Relaxed structures from a DFT study of Li on Zn's site in InGaZnO4 (P2/m)

They can include metastable forms and reference structures, such as a clean host or a free molecule. Learned potentials proposed many of the starting structures, and made any amorphous part.

A periodic cell (Ga24In24LiO96Zn23, charge -1), relaxed in DD-r2SCAN (24.7% exact exchange):
168
Lattice="-9.4467 3.2725 -8.5453 -1.9887 -9.8174 8.5453 -7.7065 6.545 8.5453" pbc="T T T"
O -11.39 4.921 -5.385
O -8.55 3.281 -5.265
In -10.445 0 -4.352
In -7.584 1.632 -4.285
In -10.448 3.27 -4.284
O -6.612 -0.002 -3.276
O -12.333 3.276 -3.274
O -9.504 -1.628 -3.174
O -9.504 1.627 -3.173
Zn -12.365 -0.001 -1.325
Zn -6.651 -0.003 -1.303
Zn -12.372 3.274 -1.302
Zn -6.653 3.269 -1.297
Zn -12.374 6.546 -1.292
Ga -9.504 -1.632 -1.249
Ga -9.501 1.633 -1.245
Ga -3.78 1.63 -1.217
Ga -9.5 4.907 -1.224
Ga -15.229 8.164 -1.215
O -10.401 -3.268 -1.03
O -10.404 0 -1.026
O -4.688 -0.001 -1.021
O -10.401 3.268 -1.037
O -7.677 -1.636 -0.923
O -13.381 1.63 -0.922
O -7.673 1.633 -0.93
O -13.384 4.907 -0.913
O -9.487 -4.9 0.926
O -9.491 -1.631 0.931
O -3.791 -1.637 0.945
O -9.486 1.639 0.921
O -3.771 1.641 0.928
O -15.195 4.895 0.944
O -9.484 4.904 0.917
O -15.196 8.197 0.947
O -12.469 -3.269 1.032
O -6.763 -3.27 1.033
O -12.466 0 1.039
O -6.759 0 1.027
O -1.028 0.012 1.048
O -12.464 3.268 1.029
O -6.755 3.271 1.021
O -12.463 6.545 1.037
Ga -7.657 -4.908 1.231
Ga -13.371 -1.634 1.229
Ga -7.662 -1.634 1.229
Ga -1.936 -1.647 1.164
Ga -13.368 1.635 1.229
Ga -7.659 1.635 1.239
Ga -13.369 4.906 1.228
Zn -16.238 6.546 1.233
Zn -10.504 -6.541 1.303
Zn -10.502 -3.266 1.305
Zn -4.793 -3.273 1.304
Zn -10.499 0.007 1.313
Zn -4.788 0 1.302
Zn -10.499 3.269 1.318
O -1.951 -1.613 3.143
O -7.656 -4.909 3.163
O -13.374 -1.634 3.16
O -7.655 -1.636 3.16
O -13.374 1.637 3.159
O -7.651 1.631 3.161
O -13.363 4.906 3.16
O -7.65 4.914 3.159
O -13.36 8.179 3.163
O -10.543 -3.268 3.281
O -4.835 -3.275 3.28
O -10.535 0.015 3.289
O -4.83 0.006 3.277
O -16.257 3.265 3.276
O -10.55 3.272 3.284
O -4.84 3.276 3.288
O -16.24 6.546 3.252
O -10.532 6.528 3.292
In -6.712 -6.548 4.28
In -9.573 -4.908 4.281
In -3.848 -4.913 4.255
In -12.432 -3.271 4.28
In -6.713 -3.272 4.281
In -15.294 -1.635 4.278
In -9.571 -1.63 4.278
In -3.849 -1.634 4.256
In -12.428 0.005 4.278
In -6.713 0.003 4.281
In -15.29 1.638 4.278
In -3.86 1.64 4.278
In -9.563 1.654 4.318
In -12.429 3.273 4.285
In -6.731 3.273 4.321
In -15.29 4.913 4.256
In -9.562 4.889 4.322
In -12.425 6.539 4.281
O -8.602 -6.55 5.273
O -2.885 -6.548 5.273
O -14.321 -3.269 5.277
O -8.601 -3.272 5.275
O -2.873 -3.274 5.251
O -14.319 0.001 5.273
O -8.596 -0.009 5.281
O -14.324 3.278 5.271
O -8.601 3.271 5.284
O -5.769 -8.185 5.398
O -11.492 -4.91 5.39
O -5.766 -4.912 5.392
O -11.489 -1.636 5.393
O -5.765 -1.637 5.391
O -17.208 1.64 5.39
O -11.497 1.634 5.4
O -5.762 1.63 5.397
O -11.494 4.909 5.403
Zn -2.924 -6.551 7.244
Zn -14.358 0 7.249
Zn -14.358 3.274 7.245
Li -8.647 3.273 7.227
Ga -5.768 -4.91 7.32
Zn -8.642 -3.266 7.251
Ga -11.488 -1.633 7.326
Ga -5.769 -1.631 7.32
Zn -8.647 0.039 7.257
Ga -17.21 1.634 7.32
Ga -11.472 1.642 7.333
Ga -5.782 1.657 7.33
Ga -11.471 4.901 7.335
Zn -8.647 6.507 7.259
O -6.672 -6.546 7.516
O -12.39 -3.273 7.515
O -6.67 -3.272 7.516
O -18.105 0 7.523
O -12.393 -0.001 7.522
O -6.669 0.002 7.521
O -12.398 3.271 7.521
O -6.654 3.274 7.548
O -3.937 -8.185 7.631
O -9.656 -4.908 7.618
O -3.936 -4.905 7.626
O -15.374 -1.633 7.634
O -9.656 -1.63 7.626
O -15.377 1.637 7.624
O -9.666 1.638 7.665
O -9.665 4.908 7.667
O -5.757 -4.912 9.471
O -11.475 -1.644 9.474
O -5.752 -1.642 9.467
O -11.497 1.635 9.491
O -8.739 -3.275 9.57
O -14.459 0.004 9.583
O -8.733 -0.011 9.589
Ga -9.642 1.647 9.708
O -8.744 3.272 9.671
Ga -3.924 -8.181 9.773
Ga -9.643 -4.91 9.785
Zn -6.772 -3.273 9.849
Ga -15.359 -1.635 9.775
Ga -9.641 -1.635 9.772
Zn -6.773 -0.003 9.845
Zn -6.779 -6.545 9.863
Zn -12.486 -3.28 9.866
Zn -12.491 -0.003 9.851
O -9.646 -1.645 11.703
O -9.657 1.613 11.687
O -6.812 -3.27 11.821
O -12.535 -0.013 11.827
In -8.702 -3.274 12.825
In -11.558 -1.645 12.827
In -8.706 0.003 12.804
O -10.584 -3.267 13.829
O -7.75 -4.898 13.941

A periodic cell (Ga24In24LiO96Zn23, charge -1), relaxed in r2SCAN:
168
Lattice="-9.5138 3.2959 -8.5977 -2.0024 -9.8877 8.5977 -7.7605 6.5918 8.5977" pbc="T T T"
O -11.471 4.956 -5.421
O -8.61 3.304 -5.305
In -10.519 0 -4.377
In -7.637 1.643 -4.31
In -10.521 3.293 -4.31
O -6.659 -0.002 -3.289
O -12.421 3.3 -3.287
O -9.571 -1.639 -3.189
O -9.571 1.638 -3.189
Ga -9.572 -1.644 -1.251
Zn -12.453 0 -1.33
Zn -6.698 -0.003 -1.307
Zn -12.46 3.297 -1.306
Zn -6.701 3.293 -1.301
Zn -12.461 6.593 -1.297
Ga -9.569 1.645 -1.248
Ga -3.808 1.643 -1.221
Ga -9.569 4.942 -1.227
Ga -15.337 8.221 -1.219
O -10.48 -3.292 -1.032
O -10.483 0 -1.027
O -4.726 -0.001 -1.022
O -10.48 3.292 -1.038
O -7.728 -1.648 -0.926
O -13.473 1.642 -0.925
O -7.724 1.645 -0.932
O -13.476 4.943 -0.916
O -9.557 -4.936 0.929
O -9.561 -1.642 0.932
O -3.82 -1.65 0.947
O -9.556 1.651 0.923
O -3.8 1.653 0.932
O -15.305 4.93 0.947
O -9.555 4.939 0.92
O -15.306 8.254 0.949
O -12.551 -3.292 1.033
O -6.805 -3.294 1.034
O -12.548 0 1.04
O -6.801 0 1.028
O -1.03 0.011 1.049
O -12.547 3.291 1.029
O -6.797 3.294 1.022
O -12.545 6.591 1.039
Ga -7.71 -4.943 1.234
Ga -1.948 -1.659 1.17
Ga -13.464 -1.645 1.232
Ga -7.715 -1.646 1.232
Ga -13.462 1.646 1.232
Ga -7.712 1.647 1.242
Ga -13.462 4.941 1.232
Zn -16.352 6.592 1.24
Zn -10.577 -6.589 1.307
Zn -10.576 -3.29 1.31
Zn -4.826 -3.297 1.309
Zn -10.572 0.007 1.318
Zn -4.821 0 1.307
Zn -10.573 3.292 1.323
O -7.711 -4.944 3.179
O -13.469 -1.645 3.176
O -7.71 -1.648 3.176
O -1.965 -1.625 3.159
O -13.47 1.649 3.175
O -7.705 1.643 3.176
O -13.458 4.941 3.176
O -7.705 4.95 3.175
O -13.455 8.237 3.18
O -10.616 -3.291 3.294
O -4.868 -3.298 3.293
O -10.609 0.015 3.302
O -4.864 0.006 3.289
O -16.372 3.289 3.289
O -10.625 3.296 3.297
O -4.875 3.3 3.301
O -16.354 6.592 3.265
O -10.606 6.574 3.305
In -6.759 -6.595 4.307
In -9.64 -4.943 4.307
In -3.875 -4.948 4.283
In -12.52 -3.294 4.306
In -6.76 -3.295 4.307
In -15.402 -1.647 4.304
In -9.638 -1.641 4.304
In -3.876 -1.646 4.284
In -12.515 0.005 4.303
In -6.76 0.003 4.307
In -15.398 1.649 4.304
In -9.63 1.666 4.344
In -3.887 1.652 4.304
In -12.517 3.296 4.311
In -6.779 3.297 4.346
In -15.398 4.948 4.283
In -9.629 4.924 4.347
In -12.512 6.586 4.308
O -8.662 -6.596 5.312
O -2.905 -6.595 5.313
O -14.422 -3.292 5.316
O -8.662 -3.295 5.315
O -2.894 -3.297 5.29
O -14.42 0.001 5.312
O -8.657 -0.008 5.32
O -14.425 3.301 5.31
O -8.661 3.295 5.324
O -5.809 -8.243 5.434
O -11.572 -4.945 5.426
O -5.807 -4.946 5.428
O -11.57 -1.647 5.429
O -5.806 -1.648 5.427
O -11.577 1.645 5.436
O -5.803 1.643 5.433
O -17.328 1.651 5.426
O -11.575 4.944 5.439
Zn -2.945 -6.597 7.291
Zn -8.704 -3.289 7.299
Zn -14.459 -0.001 7.296
Zn -8.71 0.04 7.304
Zn -14.458 3.297 7.293
Li -8.706 3.297 7.278
Zn -8.71 6.553 7.306
Ga -5.81 -4.945 7.369
Ga -11.57 -1.645 7.374
Ga -5.811 -1.641 7.369
Ga -17.332 1.644 7.369
Ga -11.553 1.652 7.382
Ga -5.823 1.67 7.379
Ga -11.552 4.937 7.384
O -6.724 -6.592 7.568
O -12.483 -3.296 7.566
O -6.723 -3.295 7.567
O -18.239 -0.002 7.574
O -12.486 -0.001 7.574
O -6.722 0.004 7.572
O -12.49 3.295 7.572
O -6.709 3.298 7.597
O -3.962 -8.244 7.68
O -9.721 -4.943 7.669
O -3.961 -4.94 7.676
O -15.479 -1.645 7.683
O -9.722 -1.641 7.676
O -15.482 1.648 7.674
O -9.73 1.652 7.711
O -9.729 4.941 7.713
O -5.8 -4.947 9.525
O -11.559 -1.656 9.529
O -5.795 -1.653 9.522
O -11.58 1.647 9.546
O -8.795 -3.298 9.623
O -14.555 0.004 9.637
O -8.789 -0.01 9.642
O -8.8 3.296 9.724
Ga -3.95 -8.24 9.828
Ga -9.71 -4.945 9.84
Ga -15.466 -1.647 9.832
Ga -9.707 -1.646 9.828
Ga -9.708 1.659 9.766
Zn -6.826 -6.592 9.92
Zn -12.573 -3.303 9.924
Zn -6.819 -3.296 9.906
Zn -12.578 -0.003 9.908
Zn -6.82 -0.002 9.902
O -9.714 -1.657 11.772
O -9.725 1.624 11.756
O -6.86 -3.293 11.886
O -12.622 -0.013 11.892
In -8.763 -3.298 12.903
In -11.639 -1.657 12.906
In -8.767 0.002 12.884
O -10.658 -3.29 13.921
O -7.804 -4.934 14.03

A periodic cell (Ga24In24LiO96Zn23, charge +1, net moment 2 μB), relaxed in HSEsol:
168
Lattice="-9.4319 3.2695 -8.5301 -1.9852 -9.8084 8.5301 -7.6937 6.5389 8.5301" pbc="T T T"
O -11.35 4.87 -5.39
O -8.56 3.259 -5.277
In -7.576 1.642 -4.253
In -10.426 -0.017 -4.18
In -10.412 3.287 -4.186
O -6.598 0.001 -3.28
O -12.323 3.289 -3.242
O -9.478 -1.657 -3.145
O -9.468 1.637 -3.126
Zn -12.352 -0.014 -1.271
Zn -6.661 0.008 -1.311
Zn -12.333 3.256 -1.273
Zn -6.641 3.276 -1.305
Zn -12.336 6.539 -1.317
Ga -9.49 -1.632 -1.207
Ga -9.479 1.635 -1.191
Ga -3.785 1.637 -1.238
Ga -9.478 4.911 -1.208
Ga -15.151 8.251 -1.24
O -10.402 -3.262 -1.018
O -10.39 0.001 -1.046
O -4.704 0.005 -1.017
O -10.381 3.274 -1.031
O -7.653 -1.629 -0.919
O -13.364 1.63 -0.918
O -7.641 1.641 -0.905
O -13.342 4.899 -0.905
O -3.641 -1.628 0.821
O -15.222 4.968 0.843
O -15.214 8.132 0.839
O -9.479 -4.909 0.921
O -9.477 -1.627 0.913
O -1.052 -0.056 0.948
O -9.474 1.632 0.909
O -3.766 1.629 0.912
O -9.474 4.901 0.915
O -12.446 -3.285 1.034
O -6.734 -3.261 1.027
O -12.439 -0.007 1.02
O -6.724 -0.004 1.037
O -12.451 3.271 1.029
O -6.734 3.27 1.037
O -12.446 6.544 1.023
Ga -7.643 -4.897 1.218
Ga -13.35 -1.646 1.218
Ga -7.643 -1.631 1.224
Ga -13.349 1.626 1.222
Ga -7.634 1.634 1.225
Ga -13.358 4.917 1.199
Zn -10.488 -6.54 1.29
Zn -10.487 -3.268 1.297
Zn -4.768 -3.246 1.282
Zn -10.483 0.003 1.333
Zn -4.759 -0.012 1.284
Zn -10.481 3.269 1.311
Ga -1.9 -1.638 1.431
Zn -16.241 6.55 1.363
O -7.642 -4.901 3.145
O -13.346 -1.635 3.149
O -13.352 1.627 3.147
O -13.381 4.905 3.121
O -7.641 4.916 3.148
O -13.383 8.181 3.125
O -7.649 -1.634 3.151
O -7.647 1.633 3.155
O -16.219 3.283 3.246
O -10.521 -3.263 3.265
O -4.804 -3.227 3.251
O -1.932 -1.628 3.262
O -10.515 0.019 3.292
O -4.801 -0.02 3.258
O -10.515 3.266 3.277
O -4.823 3.265 3.273
O -16.254 6.545 3.287
O -10.522 6.53 3.264
In -9.553 -4.899 4.247
In -3.845 -4.896 4.218
In -6.707 -0.003 4.242
In -3.84 1.632 4.24
In -12.418 3.263 4.235
In -6.719 3.273 4.245
In -12.421 6.546 4.22
In -6.705 -6.534 4.257
In -12.405 -3.267 4.252
In -6.701 -3.268 4.253
In -15.257 -1.638 4.253
In -9.556 -1.629 4.277
In -3.868 -1.632 4.345
In -12.405 0.001 4.275
In -15.267 1.635 4.253
In -9.547 1.652 4.327
In -15.266 4.901 4.277
In -9.544 4.895 4.267
O -2.876 -6.529 5.232
O -14.292 -3.279 5.248
O -8.592 -6.532 5.253
O -8.585 -3.271 5.257
O -2.898 -3.288 5.285
O -14.301 0 5.257
O -8.574 -0.001 5.272
O -14.293 3.267 5.253
O -8.561 3.291 5.305
O -5.771 -8.181 5.365
O -11.454 -4.89 5.386
O -5.751 -4.899 5.361
O -11.471 -1.635 5.383
O -5.776 -1.631 5.388
O -17.182 1.648 5.361
O -11.479 1.649 5.388
O -5.76 1.635 5.383
O -11.499 4.908 5.351
Zn -2.922 -6.532 7.199
Zn -8.628 -3.266 7.223
Zn -14.319 0.021 7.223
Zn -8.645 0.024 7.234
Li -8.685 3.192 7.239
Zn -14.355 3.27 7.219
Zn -8.607 6.583 7.219
Ga -5.76 -4.911 7.293
Ga -5.768 -1.659 7.319
Ga -11.469 -1.629 7.312
Ga -11.461 1.64 7.314
Ga -5.721 1.551 7.28
Ga -17.178 1.666 7.287
Ga -11.563 4.902 7.256
O -9.668 4.883 7.339
O -6.637 3.263 7.42
O -6.668 -6.541 7.493
O -12.374 -3.267 7.509
O -6.668 -3.285 7.507
O -18.08 0.033 7.502
O -12.375 0.007 7.51
O -6.671 -0.025 7.52
O -12.404 3.271 7.52
O -3.934 -8.167 7.607
O -9.63 -4.902 7.622
O -3.933 -4.918 7.625
O -15.321 -1.625 7.609
O -9.633 -1.632 7.617
O -15.353 1.641 7.61
O -9.652 1.628 7.648
O -11.462 -1.63 9.442
O -5.753 -4.911 9.453
O -5.751 -1.636 9.45
O -14.444 0.003 9.548
O -11.478 1.653 9.465
O -8.723 3.343 9.496
O -8.719 -3.264 9.558
O -8.719 0.009 9.574
Ga -3.92 -8.184 9.741
Ga -9.621 -4.899 9.745
Ga -15.338 -1.635 9.73
Ga -9.625 -1.628 9.737
Ga -9.627 1.661 9.684
Zn -6.762 -6.54 9.827
Zn -12.464 -3.267 9.823
Zn -6.763 -3.277 9.827
Zn -12.475 0.006 9.814
Zn -6.766 0.005 9.809
O -9.611 1.68 11.649
O -9.636 -1.636 11.672
O -6.805 -3.278 11.801
O -12.52 0 11.785
In -8.691 0.01 12.744
In -8.691 -3.261 12.78
In -11.547 -1.63 12.779
O -10.576 -3.264 13.793
O -7.752 -4.912 13.923

A periodic cell (Ga24In24LiO96Zn23, net moment 1 μB), relaxed in HSEsol:
168
Lattice="-9.4319 3.2695 -8.5301 -1.9852 -9.8084 8.5301 -7.6937 6.5389 8.5301" pbc="T T T"
O -11.358 4.874 -5.385
O -8.573 3.28 -5.263
In -7.578 1.635 -4.299
In -10.415 -0.02 -4.218
In -10.417 3.289 -4.172
O -6.609 -0.001 -3.292
O -9.475 -1.652 -3.151
O -12.325 3.292 -3.232
O -9.467 1.63 -3.134
Zn -12.352 -0.011 -1.279
Zn -6.663 0.004 -1.327
Zn -12.356 3.277 -1.262
Zn -6.645 3.272 -1.307
Zn -12.353 6.542 -1.306
Ga -9.488 -1.639 -1.219
Ga -9.479 1.633 -1.203
Ga -3.782 1.636 -1.228
Ga -9.481 4.915 -1.203
Ga -15.203 8.149 -1.221
O -10.397 -3.272 -1.02
O -10.388 -0.004 -1.036
O -4.704 0.002 -1.02
O -10.384 3.273 -1.038
O -7.654 -1.632 -0.913
O -13.365 1.629 -0.925
O -7.643 1.635 -0.907
O -13.366 4.914 -0.899
O -3.653 -1.626 0.824
O -9.478 -4.903 0.921
O -9.478 -1.63 0.915
O -9.471 1.632 0.907
O -3.77 1.632 0.909
O -15.187 4.899 0.944
O -9.471 4.902 0.913
O -15.182 8.187 0.935
O -12.449 -3.285 1.035
O -6.733 -3.261 1.032
O -1.059 -0.057 0.961
O -12.442 -0.007 1.019
O -6.725 -0.004 1.036
O -12.444 3.264 1.016
O -6.734 3.27 1.019
O -12.442 6.544 1.037
Ga -7.641 -4.9 1.218
Ga -13.353 -1.645 1.219
Ga -7.643 -1.631 1.222
Ga -13.351 1.628 1.221
Ga -7.633 1.635 1.229
Ga -13.354 4.909 1.209
Zn -16.218 6.544 1.231
Zn -10.487 -6.539 1.298
Zn -10.487 -3.268 1.298
Zn -4.767 -3.249 1.285
Zn -10.483 0.003 1.321
Zn -4.763 -0.012 1.287
Zn -10.482 3.267 1.304
Ga -1.91 -1.638 1.44
O -7.643 -4.901 3.148
O -13.352 -1.634 3.148
O -13.356 1.627 3.146
O -13.347 4.902 3.141
O -7.635 4.911 3.146
O -13.349 8.184 3.147
O -7.648 -1.632 3.151
O -7.642 1.636 3.152
O -16.257 6.544 3.243
O -10.525 -3.262 3.268
O -4.803 -3.23 3.256
O -1.944 -1.615 3.271
O -10.522 0.016 3.283
O -4.796 -0.028 3.256
O -16.233 3.26 3.263
O -10.534 3.265 3.263
O -4.829 3.266 3.276
O -10.516 6.53 3.268
In -3.841 -4.898 4.225
In -12.417 3.263 4.247
In -15.267 4.907 4.227
In -12.413 6.543 4.237
In -6.703 -6.536 4.269
In -9.555 -4.899 4.257
In -12.411 -3.266 4.254
In -6.702 -3.266 4.253
In -15.268 -1.637 4.264
In -9.557 -1.627 4.275
In -12.41 0.002 4.273
In -6.703 0.005 4.25
In -15.269 1.633 4.266
In -3.852 1.632 4.255
In -9.551 1.654 4.308
In -6.718 3.271 4.306
In -9.545 4.889 4.257
In -3.868 -1.632 4.355
O -2.879 -6.534 5.245
O -14.3 3.276 5.249
O -8.598 -6.541 5.25
O -14.292 -3.275 5.254
O -8.586 -3.269 5.258
O -2.886 -3.29 5.281
O -14.299 -0.001 5.262
O -8.581 -0.001 5.265
O -8.597 3.286 5.272
O -5.761 -8.182 5.377
O -11.459 -4.881 5.393
O -5.751 -4.895 5.365
O -11.472 -1.634 5.381
O -5.78 -1.631 5.389
O -17.186 1.637 5.375
O -11.482 1.644 5.385
O -5.752 1.62 5.372
O -11.489 4.908 5.365
Zn -2.92 -6.538 7.21
Zn -8.628 -3.261 7.227
Zn -14.336 0 7.233
Zn -8.635 0.033 7.234
Li -8.58 3.184 7.203
Zn -14.357 3.267 7.213
Zn -8.596 6.566 7.224
Ga -5.763 -4.904 7.298
Ga -11.47 -1.627 7.312
Ga -5.774 -1.63 7.324
Ga -17.182 1.634 7.301
Ga -11.455 1.638 7.313
Ga -5.773 1.65 7.307
Ga -11.55 4.897 7.269
O -9.653 4.865 7.343
O -6.667 -6.539 7.487
O -12.379 -3.262 7.512
O -6.667 -3.274 7.503
O -18.077 -0.003 7.513
O -12.378 0.006 7.507
O -6.669 0.007 7.514
O -12.404 3.267 7.518
O -6.649 3.264 7.524
O -3.929 -8.177 7.615
O -9.631 -4.9 7.615
O -3.932 -4.918 7.624
O -15.347 -1.634 7.618
O -9.635 -1.626 7.614
O -15.352 1.638 7.614
O -9.647 1.633 7.648
O -5.756 -4.912 9.447
O -11.46 -1.63 9.447
O -5.751 -1.641 9.441
O -11.479 1.651 9.466
O -8.756 3.341 9.541
O -8.72 -3.263 9.553
O -14.431 0.007 9.551
O -8.721 0.007 9.579
Ga -3.922 -8.187 9.748
Ga -15.334 -1.63 9.741
Ga -9.624 -1.625 9.743
Ga -9.626 1.665 9.683
Zn -6.767 -6.54 9.84
Ga -9.619 -4.901 9.752
Zn -12.467 -3.266 9.827
Zn -6.763 -3.275 9.828
Zn -12.471 0.006 9.822
Zn -6.765 -0.001 9.82
O -9.634 -1.642 11.679
O -9.621 1.661 11.657
O -6.798 -3.27 11.795
O -12.516 -0.002 11.794
In -8.685 -3.271 12.789
In -11.543 -1.636 12.786
In -8.692 0.003 12.762
O -10.576 -3.269 13.796
O -7.74 -4.895 13.909

A periodic cell (Ga24In24LiO96Zn23, charge -1), relaxed in HSEsol:
168
Lattice="-9.4319 3.2695 -8.5301 -1.9852 -9.8084 8.5301 -7.6937 6.5389 8.5301" pbc="T T T"
O -11.373 4.917 -5.374
O -8.536 3.278 -5.257
In -10.428 0 -4.343
In -7.572 1.63 -4.277
In -10.431 3.267 -4.276
O -6.602 -0.002 -3.269
O -12.314 3.273 -3.267
O -9.488 -1.626 -3.168
O -9.488 1.625 -3.168
Zn -12.346 -0.001 -1.323
Zn -6.641 -0.003 -1.301
Zn -12.352 3.271 -1.299
Zn -6.643 3.267 -1.295
Zn -12.354 6.54 -1.29
Ga -9.489 -1.631 -1.243
Ga -9.487 1.632 -1.24
Ga -3.775 1.629 -1.213
Ga -9.486 4.903 -1.219
Ga -15.205 8.156 -1.211
O -10.389 -3.266 -1.028
O -10.392 0 -1.023
O -4.685 -0.001 -1.018
O -10.389 3.266 -1.034
O -7.66 -1.635 -0.917
O -13.356 1.629 -0.916
O -7.656 1.631 -0.922
O -13.358 4.903 -0.907
O -9.476 -4.896 0.92
O -9.48 -1.629 0.923
O -3.788 -1.636 0.939
O -9.475 1.638 0.914
O -3.769 1.64 0.922
O -15.174 4.89 0.938
O -9.474 4.9 0.911
O -15.175 8.189 0.941
O -12.444 -3.266 1.029
O -6.747 -3.267 1.03
O -12.441 0 1.036
O -6.743 0 1.024
O -1.022 0.011 1.046
O -12.439 3.265 1.025
O -6.739 3.268 1.018
O -12.438 6.538 1.034
Ga -7.644 -4.903 1.227
Ga -13.348 -1.632 1.224
Ga -7.648 -1.633 1.224
Ga -1.931 -1.645 1.162
Ga -13.346 1.633 1.224
Ga -7.645 1.634 1.234
Ga -13.346 4.902 1.224
Zn -16.21 6.539 1.231
Zn -10.486 -6.535 1.301
Zn -10.485 -3.263 1.303
Zn -4.784 -3.27 1.302
Zn -10.481 0.007 1.311
Zn -4.78 0 1.3
Zn -10.481 3.266 1.316
O -1.948 -1.612 3.139
O -7.645 -4.904 3.158
O -13.354 -1.632 3.155
O -7.644 -1.635 3.155
O -13.354 1.636 3.154
O -7.639 1.63 3.155
O -13.343 4.901 3.155
O -7.638 4.91 3.154
O -16.214 6.54 3.245
O -13.34 8.171 3.159
O -10.525 -3.265 3.274
O -4.826 -3.272 3.274
O -10.517 0.015 3.282
O -4.821 0.006 3.27
O -16.231 3.262 3.269
O -10.532 3.269 3.277
O -4.832 3.273 3.281
O -10.514 6.522 3.285
In -3.842 -4.908 4.249
In -3.843 -1.633 4.25
In -15.266 4.908 4.249
In -6.701 -6.542 4.273
In -9.557 -4.903 4.273
In -12.412 -3.267 4.272
In -6.702 -3.269 4.273
In -15.27 -1.634 4.271
In -9.555 -1.628 4.27
In -12.407 0.005 4.269
In -6.702 0.003 4.272
In -15.265 1.636 4.27
In -3.854 1.639 4.271
In -9.547 1.653 4.31
In -12.409 3.27 4.277
In -6.72 3.27 4.312
In -9.546 4.885 4.314
In -12.405 6.533 4.274
O -2.869 -3.271 5.243
O -8.588 -6.543 5.265
O -2.881 -6.542 5.265
O -14.298 -3.266 5.268
O -8.588 -3.269 5.267
O -14.296 0.001 5.264
O -8.583 -0.009 5.272
O -14.301 3.274 5.262
O -8.587 3.268 5.276
O -5.759 -8.177 5.387
O -11.472 -4.905 5.379
O -5.756 -4.907 5.381
O -11.47 -1.634 5.382
O -5.756 -1.635 5.38
O -17.179 1.638 5.379
O -11.478 1.632 5.388
O -5.752 1.629 5.385
O -11.475 4.904 5.392
Zn -2.92 -6.545 7.231
Zn -8.629 -3.262 7.238
Zn -14.335 0 7.235
Zn -8.634 0.039 7.243
Zn -14.334 3.271 7.232
Li -8.631 3.27 7.217
Zn -8.634 6.501 7.245
Ga -5.76 -4.905 7.309
Ga -11.47 -1.631 7.315
Ga -5.761 -1.628 7.309
Ga -17.183 1.631 7.309
Ga -11.454 1.64 7.322
Ga -5.773 1.656 7.319
Ga -11.453 4.897 7.324
O -6.665 -6.54 7.504
O -12.375 -3.269 7.502
O -6.664 -3.269 7.503
O -18.081 -0.001 7.511
O -12.378 -0.001 7.51
O -6.663 0.003 7.508
O -12.382 3.268 7.509
O -6.648 3.271 7.535
O -3.926 -8.178 7.622
O -9.637 -4.903 7.61
O -3.925 -4.901 7.617
O -15.344 -1.632 7.624
O -9.636 -1.628 7.617
O -15.348 1.635 7.615
O -9.646 1.637 7.653
O -9.645 4.903 7.655
O -5.751 -4.907 9.449
O -5.747 -1.64 9.445
O -11.461 -1.642 9.453
O -11.482 1.634 9.47
O -8.72 -3.272 9.552
O -14.431 0.004 9.565
O -8.714 -0.01 9.572
Ga -9.625 1.645 9.691
O -8.725 3.269 9.654
Ga -3.917 -8.174 9.753
Zn -6.767 -6.539 9.845
Ga -9.626 -4.905 9.764
Zn -12.465 -3.276 9.849
Zn -6.761 -3.27 9.832
Ga -15.333 -1.634 9.756
Ga -9.624 -1.633 9.753
Zn -12.47 -0.003 9.834
Zn -6.761 -0.003 9.828
O -9.631 -1.643 11.684
O -9.642 1.611 11.668
O -6.8 -3.267 11.799
O -12.513 -0.013 11.805
In -8.687 -3.271 12.802
In -11.539 -1.643 12.804
In -8.691 0.003 12.782
O -10.567 -3.264 13.805
O -7.736 -4.894 13.915
